Relaxed structures from a DFT study of Cl substituting for Si at the coincidence interface of B20 CoSi(001) with O-terminated α-quartz SiO2(0001)

They can include metastable forms and reference structures, such as a clean host or a free molecule. Learned potentials proposed many of the starting structures, and made any amorphous part.

A slab (ClCo81O84Si115, net moment 17.4 μB), relaxed in r2SCAN with the first 53 atoms held:
281
Lattice="8.7644 0 0 -4.3822 17.5288 0 0 0 35.24" pbc="T T F"
Si 1.779 1.91 15.223
Si 1.935 6.838 15.227
Si 5.923 9.866 15.174
Si 1.665 12.05 15.224
Si -2.712 14.77 15.237
Si 5.79 0.029 15.268
Si 5.902 5.007 15.296
O 5.599 11.293 15.894
O 2.257 5.487 15.989
O 2.32 0.68 16.086
O -2.026 13.551 16.119
O 5.605 1.396 16.151
O 0.958 2.953 16.174
O -3.425 15.816 16.23
O 1.158 16.252 16.186
O 5.63 6.295 16.271
O 6.083 8.739 16.335
O 1.351 13.187 16.349
O 1.503 8 16.36
O 1.635 10.843 16.373
O 6.093 3.86 16.478
Si -2.283 12.115 17.011
Si 5.41 2.585 17.376
Si 5.689 7.503 17.513
Co 2.191 9.478 17.699
Si 1.246 11.928 17.727
Si 1.324 3.064 17.773
Si 1.353 16.142 17.834
Si -3.097 16.15 17.826
Co 2.169 0.791 17.932
Co 6.529 5.221 17.875
Co 2.159 5.287 17.875
Si 1.224 7.343 17.906
Co -2.199 9.685 18.043
Co 2.145 14.01 18.05
Co 6.538 0.801 18.093
Co -2.212 14.024 18.121
Si -0.047 0.686 18.599
Si -0.047 5.081 18.567
Si -0.059 9.455 18.641
Si 4.325 13.792 18.649
Co 3.506 2.916 18.703
Si 4.292 5.077 18.677
Si 4.324 9.534 18.676
Co -0.844 11.763 18.687
Si 4.316 0.619 18.761
Co 7.871 2.94 18.836
Co -0.959 7.318 18.767
Co 3.523 7.393 18.766
Si -0.055 13.936 18.759
Co 3.342 11.687 18.855
Co -0.933 16.084 18.909
Co 3.48 16.097 18.883
O 3.845 3.49 6.538
O -0.761 5.774 6.505
O 3.691 8.126 6.61
O -0.446 11.116 6.557
O -0.417 16.077 6.572
O 7.139 1.266 6.731
O 3.516 12.852 6.781
O 1.089 4.451 7.747
O 6.396 2.262 7.752
O 1.151 9.534 7.787
O 1.086 14.443 7.923
O 2.408 15.055 7.935
O 2.388 5.028 8.039
Si -0.182 5.534 7.993
Si 3.532 3.785 8.101
Si 3.533 8.799 8.07
O 2.458 10.097 8.08
Si -0.072 10.659 8.057
Si 3.468 13.758 8.113
Si -0.098 15.624 8.085
Si 7.65 1.363 8.267
O 4.856 14.47 8.532
O 0.3 1.999 8.614
O 4.869 9.467 8.674
O 0.432 6.812 8.759
O -1.311 9.951 8.803
O -1.332 14.918 8.844
O 2.894 2.533 8.913
O 4.759 4.419 8.935
O 7.416 4.907 8.923
O 0.471 11.816 9.04
O 0.449 16.808 9.041
O 3.005 7.641 9.072
O 7.363 0.18 9.313
O 2.987 12.824 9.345
Si 6.145 9.567 9.648
Si -2.712 14.601 9.602
Si 1.508 2.204 9.672
Si 6.117 4.528 9.795
Si 1.617 7.202 9.772
Si 1.66 12.229 10.036
Si 1.663 17.113 10.048
O 6.436 8.158 10.389
O -2.511 13.23 10.439
O 1.641 0.851 10.521
O 6.431 3.111 10.527
O 1.104 8.464 10.643
O 1.17 3.42 10.681
O -3.091 15.764 10.656
O 1.903 5.982 10.791
O 5.812 10.661 10.799
O 2.119 15.776 10.827
O 5.87 5.645 10.947
O 2.119 10.939 10.898
O 5.528 0.693 11.111
O 1.07 13.343 11.061
Si -2.837 12.093 11.519
Si -2.984 17.127 11.494
Si 1.473 4.68 11.626
Si 6.085 7.118 11.561
Si 1.507 9.652 11.633
Si 5.979 2.116 11.723
Si 1.545 14.669 11.844
O 4.732 7.599 12.309
O 4.552 12.431 12.309
O 0.102 4.943 12.449
O 0.129 10.052 12.37
O 4.409 17.28 12.364
O 4.731 2.75 12.514
O -1.693 17.081 12.463
O 2.69 4.414 12.65
O -1.657 12.009 12.643
O 0.273 15.273 12.62
O 7.236 1.894 12.721
O -1.486 7.054 12.671
O 2.618 9.188 12.703
O 2.719 14.291 12.893
Si 8.18 0.795 13.449
Si 3.839 8.403 13.371
Si -0.638 11.012 13.387
Si -0.65 16.326 13.415
Si 3.779 3.596 13.491
Si -0.539 6.011 13.468
Si 3.832 13.283 13.467
O 0.698 1.522 14.086
O 0.285 17.456 14.109
O 0.655 6.791 14.223
O 4.75 9.492 14.163
O 0.442 11.906 14.204
O 4.721 4.652 14.303
O 4.941 14.137 14.266
O -1.427 10.051 14.433
O 3.054 2.633 14.541
O 3.241 7.378 14.455
O 3.068 12.246 14.478
O -1.494 15.453 14.476
O 7.267 0.054 14.585
O 7.304 5.21 14.551
Co 1.251 2.034 20.025
Si 6.476 4.247 20.009
Si 2.147 4.275 20.017
Co 5.619 6.393 20.035
Si 2.137 8.648 20.029
Co 1.223 10.751 19.992
Co 5.621 2.049 20.089
Co 1.254 6.403 20.057
Si 6.479 8.626 20.067
Co 5.623 10.806 20.116
Si -2.289 12.99 20.094
Si 2.11 13.038 20.114
Co -3.169 15.183 20.121
Si -2.28 17.415 20.117
Si 2.131 17.415 20.128
Co 1.24 15.192 20.169
Si 3.477 2.073 20.886
Si 7.872 2.07 20.904
Si -0.893 6.437 20.86
Si 3.492 6.447 20.877
Si -0.914 10.829 20.856
Si 3.486 10.824 20.913
Co 0.023 4.187 20.969
Co 4.374 4.191 20.951
Co 0.008 8.583 20.965
Co 4.384 8.581 20.976
Co 0.008 12.948 20.994
Co 4.358 12.952 21.032
Si -0.914 15.207 20.968
Si 3.487 15.209 20.95
Co 0.011 17.353 21.045
Co 4.373 17.358 21.033
Co 2.177 5.113 22.215
Co 6.565 5.112 22.184
Co -2.209 9.496 22.224
Co 2.178 9.52 22.213
Co 2.168 0.758 22.254
Co 6.568 0.76 22.277
Si 1.308 2.879 22.304
Si 5.668 2.887 22.299
Si 1.31 7.249 22.269
Si 5.694 7.25 22.277
Si 1.292 11.633 22.303
Si 5.696 11.639 22.326
Co -2.223 13.881 22.261
Co 2.19 13.885 22.281
Si -3.091 16.029 22.338
Si 1.298 16.032 22.377
Si -0.073 5.085 23.088
Si 4.312 5.072 23.091
Co -0.939 7.316 23.129
Co 3.451 7.302 23.13
Si 4.328 9.449 23.119
Si -0.086 9.467 23.094
Si -0.077 13.844 23.121
Si -0.076 0.696 23.167
Si 4.276 0.692 23.182
Co 3.436 2.932 23.174
Co 7.792 2.95 23.16
Co -0.93 11.679 23.161
Co 3.416 11.704 23.187
Si 4.318 13.837 23.165
Co -0.965 16.109 23.185
Co 3.415 16.09 23.226
Co 5.6 2.006 24.427
Co 1.247 6.383 24.407
Co 5.637 6.379 24.412
Si 2.156 8.61 24.439
Co 1.28 10.73 24.419
Co 1.236 2.011 24.46
Si 2.118 4.24 24.498
Si 6.509 4.262 24.526
Si 6.523 8.616 24.509
Co 5.643 10.754 24.461
Si -2.251 12.994 24.519
Co 1.287 15.119 24.482
Co -3.157 15.165 24.472
Si 2.125 12.965 24.622
Si -2.279 17.38 24.626
Si 2.085 17.348 24.672
Si -0.909 15.156 25.204
Si 3.465 2.083 25.344
Si 7.871 2.103 25.309
Co -0.01 4.239 25.332
Co 4.374 4.233 25.334
Si 3.525 6.446 25.308
Si -0.87 6.464 25.31
Co 0.001 8.615 25.295
Co 4.397 8.55 25.34
Si 3.519 10.828 25.348
Co -0.058 13.026 25.306
Si -0.815 10.85 25.381
Co 4.415 12.938 25.374
Si 3.53 15.13 25.412
Co 4.315 17.381 25.372
Co -0.049 17.346 25.485
Co 2.247 9.454 26.546
Co 2.169 5.167 26.577
Co 6.561 5.209 26.614
Si 1.314 7.345 26.615
Co -2.173 9.511 26.614
Co 2.146 0.805 26.724
Co 6.483 0.986 26.65
Co -2.275 13.921 26.666
Co 1.118 11.512 26.85
Co 2.211 13.721 26.771
Si 1.244 2.963 26.9
Si 5.669 7.302 26.94
Si 5.717 11.617 26.913
Si 5.631 3.088 26.987
Co 2.377 16.24 27.033
Co 0.074 14.863 27.187
Co -3.794 16.029 27.253
Si -1.571 16.278 27.334
Si -0.126 0.829 27.463
Si 4.373 0.977 27.495
Co 7.834 3.01 27.451
Co 3.427 3.051 27.456
Si 4.308 5.184 27.521
Co 3.416 7.313 27.488
Co -0.829 7.359 27.494
Si 4.379 9.44 27.523
Si -0.029 9.501 27.532
Co 3.496 11.593 27.491
Si -0.603 12.731 27.538
Si -0.075 5.092 27.587
Si 4.379 13.745 27.575
Si 1.569 6.384 28.741
Si 1.969 10.426 28.723
Cl 1.529 15.107 28.848

A slab (ClCo81O84Si115, net moment 17.6 μB), relaxed in r2SCAN with the first 53 atoms held:
281
Lattice="8.7644 0 0 -4.3822 17.5288 0 0 0 35.24" pbc="T T F"
Si 1.779 1.91 15.223
Si 1.935 6.838 15.227
Si 5.923 9.866 15.174
Si 1.665 12.05 15.224
Si -2.712 14.77 15.237
Si 5.79 0.029 15.268
Si 5.902 5.007 15.296
O 5.599 11.293 15.894
O 2.257 5.487 15.989
O 2.32 0.68 16.086
O -2.026 13.551 16.119
O 5.605 1.396 16.151
O 0.958 2.953 16.174
O -3.425 15.816 16.23
O 1.158 16.252 16.186
O 5.63 6.295 16.271
O 6.083 8.739 16.335
O 1.351 13.187 16.349
O 1.503 8 16.36
O 1.635 10.843 16.373
O 6.093 3.86 16.478
Si -2.283 12.115 17.011
Si 5.41 2.585 17.376
Si 5.689 7.503 17.513
Co 2.191 9.478 17.699
Si 1.246 11.928 17.727
Si 1.324 3.064 17.773
Si 1.353 16.142 17.834
Si -3.097 16.15 17.826
Co 2.169 0.791 17.932
Co 6.529 5.221 17.875
Co 2.159 5.287 17.875
Si 1.224 7.343 17.906
Co -2.199 9.685 18.043
Co 2.145 14.01 18.05
Co 6.538 0.801 18.093
Co -2.212 14.024 18.121
Si -0.047 0.686 18.599
Si -0.047 5.081 18.567
Si -0.059 9.455 18.641
Si 4.325 13.792 18.649
Co 3.506 2.916 18.703
Si 4.292 5.077 18.677
Si 4.324 9.534 18.676
Co -0.844 11.763 18.687
Si 4.316 0.619 18.761
Co 7.871 2.94 18.836
Co -0.959 7.318 18.767
Co 3.523 7.393 18.766
Si -0.055 13.936 18.759
Co 3.342 11.687 18.855
Co -0.933 16.084 18.909
Co 3.48 16.097 18.883
O 3.843 3.489 6.537
O -0.763 5.77 6.505
O 3.687 8.125 6.612
O -0.451 11.111 6.558
O -0.421 16.076 6.575
O 7.137 1.266 6.731
O 3.518 12.85 6.785
O 6.393 2.262 7.752
O 1.087 4.449 7.751
O 1.148 9.532 7.789
O 1.083 14.441 7.925
O 2.404 15.054 7.936
O 2.387 5.027 8.037
Si -0.184 5.532 7.993
Si 3.53 3.783 8.101
Si 3.53 8.797 8.072
O 2.455 10.095 8.082
Si -0.075 10.657 8.058
Si 3.466 13.758 8.115
Si -0.101 15.623 8.087
Si 7.647 1.363 8.267
O 4.851 14.473 8.536
O 0.297 2 8.615
O 4.865 9.467 8.677
O 0.429 6.812 8.756
O -1.314 9.95 8.806
O -1.335 14.917 8.846
O 2.892 2.531 8.912
O 4.757 4.417 8.934
O 7.414 4.907 8.924
O 0.467 11.815 9.041
O 0.447 16.806 9.044
O 3.003 7.639 9.074
O 7.361 0.178 9.312
O 2.984 12.824 9.346
Si 6.142 9.564 9.65
Si -2.714 14.597 9.605
Si 1.507 2.2 9.671
Si 6.115 4.526 9.796
Si 1.613 7.199 9.772
Si 1.657 12.227 10.037
Si 1.663 17.11 10.048
O 6.434 8.152 10.387
O -2.514 13.221 10.433
O 1.64 0.84 10.512
O 6.429 3.107 10.526
O 1.102 8.459 10.646
O 1.171 3.41 10.688
O -3.09 15.754 10.667
O 1.898 5.976 10.787
O 5.811 10.654 10.805
O 2.12 15.773 10.826
O 5.868 5.64 10.95
O 2.116 10.936 10.897
O 5.529 0.69 11.113
O 1.068 13.341 11.062
Si -2.837 12.089 11.519
Si -2.984 17.124 11.494
Si 1.472 4.675 11.627
Si 6.085 7.114 11.561
Si 1.506 9.649 11.634
Si 5.979 2.114 11.723
Si 1.544 14.667 11.844
O 4.733 7.597 12.312
O 4.552 12.431 12.309
O 0.129 10.049 12.372
O 4.408 17.281 12.364
O 4.731 2.748 12.514
O 0.102 4.939 12.451
O -1.694 17.084 12.464
O 2.692 4.415 12.649
O -1.657 12.008 12.642
O 0.271 15.274 12.617
O 7.236 1.895 12.722
O -1.484 7.051 12.669
O 2.619 9.186 12.701
O 2.718 14.289 12.894
Si 8.18 0.795 13.449
Si 3.839 8.402 13.372
Si -0.638 11.012 13.387
Si -0.65 16.327 13.415
Si 3.78 3.596 13.491
Si -0.538 6.009 13.468
Si 3.832 13.283 13.467
O 0.699 1.521 14.086
O 0.285 17.456 14.109
O 0.655 6.791 14.222
O 4.75 9.492 14.163
O 0.442 11.906 14.204
O 4.721 4.651 14.303
O 4.941 14.137 14.267
O -1.427 10.051 14.434
O 3.053 2.633 14.541
O 3.241 7.379 14.456
O 3.068 12.245 14.478
O -1.494 15.452 14.475
O 7.267 0.054 14.585
O 7.304 5.21 14.552
Co 1.252 2.032 20.022
Si 6.477 4.247 20.006
Si 2.144 4.279 20.014
Co 1.259 6.416 20.048
Co 5.62 6.396 20.029
Si 2.135 8.652 20.031
Co 1.224 10.751 19.996
Co 5.622 2.049 20.085
Si 6.484 8.63 20.068
Co 5.625 10.806 20.121
Si -2.284 12.988 20.1
Si 2.107 13.034 20.117
Co -3.165 15.176 20.128
Si -2.279 17.411 20.118
Si 2.13 17.412 20.125
Co 1.239 15.187 20.171
Si 3.476 2.07 20.883
Si 7.875 2.068 20.899
Co 4.372 4.194 20.942
Si -0.887 6.439 20.853
Si 3.488 6.449 20.869
Si -0.909 10.832 20.861
Si 3.485 10.823 20.914
Si 3.489 15.205 20.949
Co 0.022 4.187 20.96
Co 0.003 8.596 20.973
Co 4.389 8.584 20.979
Co 0.005 12.94 21.011
Co 4.363 12.951 21.038
Si -0.912 15.202 20.972
Co 0.009 17.349 21.042
Co 4.378 17.353 21.033
Co 2.184 5.119 22.217
Co 6.564 5.113 22.174
Co -2.198 9.517 22.237
Co 2.17 9.528 22.228
Co 2.163 0.752 22.256
Co 6.57 0.758 22.266
Si 1.307 2.877 22.295
Si 5.666 2.886 22.286
Si 5.694 7.248 22.265
Si 1.307 7.256 22.258
Si 1.286 11.628 22.327
Si 5.705 11.649 22.335
Co -2.209 13.87 22.279
Co 2.195 13.877 22.283
Si -3.09 16.019 22.351
Si 1.298 16.031 22.37
Co 7.792 2.949 23.145
Si -0.075 5.083 23.072
Si 4.311 5.062 23.08
Co -0.939 7.315 23.119
Co 3.435 7.308 23.126
Si -0.077 9.465 23.128
Si 4.312 9.454 23.113
Si -0.069 13.829 23.149
Si -0.075 0.695 23.165
Si 4.271 0.685 23.178
Co 3.441 2.916 23.158
Co -0.93 11.68 23.229
Co 3.42 11.695 23.19
Si 4.329 13.833 23.177
Co -0.963 16.097 23.194
Co 3.422 16.077 23.204
Co 5.602 2.008 24.41
Co 1.243 6.38 24.38
Co 5.627 6.377 24.39
Co 1.235 2.019 24.455
Si 2.116 4.23 24.452
Si 6.506 4.261 24.501
Si 2.142 8.605 24.484
Si 6.527 8.617 24.487
Co 1.28 10.74 24.467
Co 5.62 10.757 24.451
Co 1.286 15.128 24.47
Co -3.148 15.156 24.496
Si -2.239 12.991 24.59
Si 2.144 12.975 24.583
Si -2.29 17.377 24.627
Si 2.099 17.394 24.602
Si -0.918 15.145 25.213
Si 3.47 2.091 25.347
Si 7.866 2.118 25.296
Co -0.011 4.248 25.314
Co 4.376 4.216 25.316
Si 3.512 6.445 25.279
Si -0.87 6.45 25.291
Co 0.015 8.564 25.31
Co 4.385 8.553 25.29
Si 3.485 10.802 25.39
Co 4.385 12.915 25.4
Co 0.011 12.987 25.379
Si 3.532 15.145 25.398
Co 4.296 17.406 25.369
Si -0.755 10.851 25.498
Co -0.038 17.352 25.478
Co 2.152 5.168 26.499
Co 6.548 5.184 26.583
Co 2.183 9.4 26.602
Co -2.214 9.502 26.569
Co 2.152 0.819 26.716
Co 6.483 1.014 26.654
Si 5.641 7.283 26.836
Co 2.186 13.722 26.767
Co -2.206 13.928 26.753
Co 2.175 16.282 26.769
Si 1.241 2.973 26.864
Si 1.245 7.283 26.916
Si 5.735 11.616 26.895
Si 5.626 3.079 26.976
Co 0.212 15.1 27.104
Co 1.067 11.409 27.252
Co -3.893 16.061 27.315
Si -0.116 0.873 27.45
Co -0.943 7.34 27.433
Co 3.432 7.264 27.439
Si -1.601 16.301 27.375
Si 4.36 0.941 27.518
Co 3.404 3.095 27.494
Co 7.848 3.058 27.451
Si 4.38 5.18 27.472
Si -0.124 9.448 27.514
Si 4.358 9.398 27.47
Co 3.549 11.618 27.521
Si -0.048 5.173 27.576
Si 4.451 13.697 27.581
Si -0.391 13.006 27.66
Si 2.872 15.205 28.562
Si 2.375 5.629 28.775
Cl 2.221 11.412 29.248

A slab (ClCo81O84Si115, net moment 23.4 μB), relaxed in r2SCAN with the first 53 atoms held:
281
Lattice="8.7644 0 0 -4.3822 17.5288 0 0 0 35.24" pbc="T T F"
Si 1.779 1.91 15.223
Si 1.935 6.838 15.227
Si 5.923 9.866 15.174
Si 1.665 12.05 15.224
Si -2.712 14.77 15.237
Si 5.79 0.029 15.268
Si 5.902 5.007 15.296
O 5.599 11.293 15.894
O 2.257 5.487 15.989
O 2.32 0.68 16.086
O -2.026 13.551 16.119
O 5.605 1.396 16.151
O 0.958 2.953 16.174
O -3.425 15.816 16.23
O 1.158 16.252 16.186
O 5.63 6.295 16.271
O 6.083 8.739 16.335
O 1.351 13.187 16.349
O 1.503 8 16.36
O 1.635 10.843 16.373
O 6.093 3.86 16.478
Si -2.283 12.115 17.011
Si 5.41 2.585 17.376
Si 5.689 7.503 17.513
Co 2.191 9.478 17.699
Si 1.246 11.928 17.727
Si 1.324 3.064 17.773
Si 1.353 16.142 17.834
Si -3.097 16.15 17.826
Co 2.169 0.791 17.932
Co 6.529 5.221 17.875
Co 2.159 5.287 17.875
Si 1.224 7.343 17.906
Co -2.199 9.685 18.043
Co 2.145 14.01 18.05
Co 6.538 0.801 18.093
Co -2.212 14.024 18.121
Si -0.047 0.686 18.599
Si -0.047 5.081 18.567
Si -0.059 9.455 18.641
Si 4.325 13.792 18.649
Co 3.506 2.916 18.703
Si 4.292 5.077 18.677
Si 4.324 9.534 18.676
Co -0.844 11.763 18.687
Si 4.316 0.619 18.761
Co 7.871 2.94 18.836
Co -0.959 7.318 18.767
Co 3.523 7.393 18.766
Si -0.055 13.936 18.759
Co 3.342 11.687 18.855
Co -0.933 16.084 18.909
Co 3.48 16.097 18.883
O 3.844 3.485 6.539
O -0.76 5.766 6.504
O 3.686 8.125 6.612
O -0.453 11.106 6.557
O -0.427 16.075 6.577
O 7.14 1.263 6.732
O 3.517 12.855 6.784
O 6.395 2.26 7.75
O 1.087 4.446 7.757
O 1.146 9.531 7.795
O 1.082 14.444 7.926
O 2.403 15.057 7.939
O 2.388 5.027 8.032
Si -0.184 5.531 7.994
Si 3.531 3.783 8.101
Si 3.53 8.798 8.072
O 2.454 10.096 8.08
Si -0.076 10.658 8.059
Si 3.465 13.761 8.117
Si -0.103 15.625 8.089
Si 7.649 1.362 8.268
O 4.851 14.476 8.538
O 0.297 2.001 8.616
O 4.865 9.467 8.676
O 0.429 6.813 8.755
O -1.314 9.953 8.811
O 2.892 2.534 8.916
O 4.759 4.418 8.933
O 7.415 4.907 8.926
O -1.336 14.921 8.851
O 0.467 11.819 9.038
O 0.448 16.809 9.044
O 3.002 7.64 9.075
O 7.362 0.179 9.314
O 2.984 12.824 9.345
Si -2.715 14.596 9.608
Si 1.507 2.196 9.673
Si 6.141 9.563 9.652
Si 6.115 4.525 9.796
Si 1.614 7.196 9.772
Si 1.657 12.226 10.036
Si 1.663 17.11 10.049
O 6.433 8.15 10.386
O -2.514 13.215 10.428
O 1.642 0.832 10.505
O 6.429 3.106 10.525
O 1.17 3.401 10.697
O 1.101 8.452 10.652
O -3.091 15.746 10.677
O 1.9 5.967 10.78
O 5.807 10.651 10.809
O 2.119 15.771 10.825
O 2.115 10.932 10.891
O 5.868 5.639 10.951
O 5.531 0.689 11.116
O 1.07 13.338 11.065
Si -2.839 12.088 11.519
Si -2.985 17.122 11.495
Si 1.471 4.673 11.627
Si 6.084 7.114 11.561
Si 1.505 9.648 11.634
Si 5.978 2.115 11.724
Si 1.543 14.667 11.845
O 4.73 7.598 12.31
O 4.55 12.434 12.308
O 0.101 4.942 12.449
O 0.128 10.05 12.371
O 4.406 17.285 12.361
O 4.729 2.75 12.513
O -1.696 17.086 12.467
O -1.658 12.008 12.643
O 0.269 15.274 12.614
O 7.235 1.898 12.725
O 2.69 4.418 12.652
O -1.487 7.053 12.671
O 2.619 9.189 12.703
O 2.716 14.292 12.896
Si 8.179 0.798 13.449
Si 3.839 8.403 13.371
Si -0.638 11.012 13.387
Si -0.651 16.327 13.415
Si 3.779 3.596 13.491
Si -0.539 6.01 13.468
Si 3.831 13.284 13.467
O 0.698 1.522 14.087
O 0.285 17.455 14.109
O 0.655 6.791 14.222
O 4.751 9.492 14.162
O 0.441 11.906 14.204
O 4.721 4.651 14.303
O 4.941 14.138 14.267
O -1.427 10.051 14.434
O 3.054 2.632 14.541
O 3.241 7.38 14.456
O 3.068 12.245 14.477
O -1.493 15.452 14.476
O 7.267 0.055 14.585
O 7.304 5.209 14.552
Co 1.251 2.029 20.03
Si 6.477 4.246 20.008
Si 2.145 4.279 20.018
Co 5.622 6.392 20.034
Si 2.137 8.651 20.027
Co 1.224 10.748 19.994
Co 5.621 2.046 20.09
Co 1.258 6.413 20.051
Si 6.478 8.625 20.062
Co 5.621 10.806 20.119
Si -2.289 12.99 20.099
Si 2.107 13.038 20.115
Co -3.168 15.179 20.127
Si -2.29 17.403 20.111
Si 2.135 17.415 20.129
Co 1.236 15.197 20.17
Si -0.913 10.831 20.848
Si 3.474 2.08 20.879
Si 7.882 2.07 20.906
Co 4.374 4.194 20.95
Si -0.89 6.433 20.856
Si 3.492 6.447 20.871
Si 3.484 10.824 20.911
Si 3.489 15.206 20.948
Co 0.023 4.188 20.97
Co -0.001 8.584 20.967
Co 4.393 8.58 20.98
Co 0 12.944 21
Co 4.358 12.956 21.038
Si -0.92 15.2 20.974
Co 4.376 17.347 21.047
Co 0.001 17.347 21.054
Co 2.177 0.741 22.239
Co 2.195 5.117 22.222
Co 6.576 5.104 22.181
Co -2.195 9.514 22.228
Co 2.173 9.52 22.216
Co 6.579 0.771 22.273
Si 1.315 2.882 22.3
Si 5.68 2.898 22.294
Si 1.311 7.25 22.257
Si 5.694 7.239 22.272
Si 1.29 11.634 22.3
Si 5.684 11.643 22.329
Co -2.224 13.878 22.282
Co 2.203 13.885 22.281
Si -3.092 16.011 22.372
Si 1.304 16.037 22.36
Si -0.07 5.077 23.093
Si 4.318 5.065 23.097
Co -0.946 7.323 23.128
Co 3.447 7.304 23.128
Si 4.311 9.449 23.116
Si -0.079 9.451 23.11
Si -0.093 13.827 23.126
Si -0.074 0.681 23.189
Si 4.276 0.716 23.157
Co 3.44 2.938 23.164
Co 7.813 2.943 23.179
Co -0.954 11.663 23.198
Co 3.416 11.698 23.18
Si 4.322 13.843 23.187
Co -0.97 16.102 23.24
Co 3.42 16.086 23.25
Co 1.237 1.987 24.43
Co 5.601 2.042 24.403
Co 1.241 6.389 24.366
Co 5.635 6.378 24.409
Co 1.268 10.732 24.407
Co 5.632 10.732 24.446
Co 1.244 15.107 24.418
Si 2.104 4.203 24.511
Si 6.528 4.255 24.532
Si 2.14 8.594 24.465
Si 6.531 8.611 24.527
Si -2.252 12.996 24.543
Co -3.157 15.154 24.545
Si 2.146 12.963 24.607
Si -2.313 17.382 24.625
Si 2.123 17.443 24.565
Co 4.391 4.217 25.347
Co -0.008 4.261 25.32
Si -0.864 6.446 25.297
Si 3.52 6.462 25.285
Co 0.019 8.577 25.307
Co 4.386 8.564 25.329
Co -0.01 12.948 25.287
Co -0.044 17.381 25.335
Si 3.459 2.111 25.381
Si 8.005 2.132 25.432
Si -0.798 10.819 25.427
Si 3.498 10.813 25.36
Co 4.389 12.935 25.383
Si -0.823 15.195 25.418
Si 3.469 15.159 25.467
Co 4.319 17.313 25.57
Co 2.166 5.242 26.485
Co 6.439 1.063 26.582
Co 6.552 5.185 26.621
Co 2.182 9.45 26.582
Co -2.193 9.529 26.619
Co -2.2 13.831 26.649
Co 1.625 16.334 26.645
Co 2.225 0.747 26.716
Co 2.177 13.805 26.755
Si 1.251 7.311 26.884
Si 5.644 7.308 26.904
Co 1.086 11.585 26.907
Si 5.718 11.629 26.907
Si 5.62 3.076 27.019
Si -3.059 16.002 27.032
Co -0.928 7.358 27.433
Si 4.387 0.64 27.522
Si 0.003 5.187 27.485
Si 4.376 5.187 27.482
Co 3.433 7.303 27.483
Si -0.062 9.481 27.547
Si 4.342 9.456 27.522
Co 3.452 11.597 27.485
Si -0.102 13.636 27.469
Co 7.911 3.024 27.555
Co 3.357 3.094 27.557
Si 4.436 13.671 27.6
Co -0.786 16.002 27.577
Si 8.145 0.411 27.78
Co 3.549 15.736 27.811
Cl 1.25 2.145 28.416
Si 1.332 15.25 28.567
Si 2.388 5.542 28.755
Si 1.989 10.377 28.754
